Relaxed surfaces of Mn4SbBaGe2Fe (P4/nmm)

Miller indices refer to the conventional cell with roughly a = 4.3 Å, c = 19.3 Å. A slab's termination, or an adsorbate's site, needn't be the most stable one. Unless it was free, the lattice is the bulk crystal's, which may come from another functional.

A (100) slab with Ba2Fe8Ge4Mn2Sb2 beyond the crystal's formula (Ba5Fe11Ge10Mn14Sb5, net moment 48 μB), relaxed in r2SCAN:
45
Lattice="4.305 0 0 0 19.5308 0 0 0 24.3564" pbc="T T F"
Sb 1.076 17.151 7.649
Ge 1.076 12.761 7.687
Ge 1.076 7.757 7.759
Fe 1.076 10.305 7.958
Ba 1.076 3.03 8.149
Fe 3.229 6.511 8.054
Fe 3.229 8.971 8.118
Fe 3.229 11.713 8.149
Mn 3.229 18.584 8.067
Ba 3.229 15.061 9.691
Ge 3.229 4.836 9.898
Mn 1.076 6.175 9.931
Mn 1.076 18.721 9.944
Sb 3.229 0.968 9.993
Fe 3.229 7.6 10.132
Mn 1.076 9.026 10.116
Mn 1.076 11.975 10.082
Ge 3.229 10.406 10.153
Ba 1.076 2.947 12.178
Mn 3.229 6.029 12.178
Ge 1.076 7.545 12.178
Mn 3.229 8.993 12.178
Fe 1.076 10.474 12.178
Mn 3.229 12.035 12.178
Ge 1.076 13.374 12.178
Sb 1.076 17.089 12.178
Mn 3.229 18.765 12.178
Fe 3.229 7.6 14.224
Mn 1.076 9.026 14.241
Ge 3.229 10.406 14.204
Mn 1.076 11.975 14.274
Sb 3.229 0.968 14.363
Mn 1.076 6.175 14.425
Mn 1.076 18.721 14.412
Ge 3.229 4.836 14.459
Ba 3.229 15.061 14.666
Ba 1.076 3.03 16.207
Fe 3.229 8.971 16.239
Fe 3.229 11.713 16.207
Fe 3.229 6.511 16.303
Mn 3.229 18.584 16.289
Fe 1.076 10.305 16.399
Ge 1.076 7.757 16.598
Ge 1.076 12.761 16.67
Sb 1.076 17.151 16.707
